Relaxed surfaces of BaSn (Cmcm)

Miller indices refer to the conventional cell with roughly a = 5.4 Å, b = 12.6 Å, c = 4.7 Å. A slab's termination, or an adsorbate's site, needn't be the most stable one. Unless it was free, the lattice is the bulk crystal's, which may come from another functional.

A (010) slab (4 Ba and 4 Sn atoms), relaxed in r2SCAN:
8
Lattice="4.7082 0 0 0 5.3741 0 0 0 25.5098" pbc="T T F"
Ba 1.177 0 7.946
Sn 3.531 2.687 8.648
Sn 1.177 2.687 10.499
Ba 3.531 0 11.298
Ba 1.177 2.687 14.211
Sn 3.531 0 15.011
Sn 1.177 0 16.862
Ba 3.531 2.687 17.563
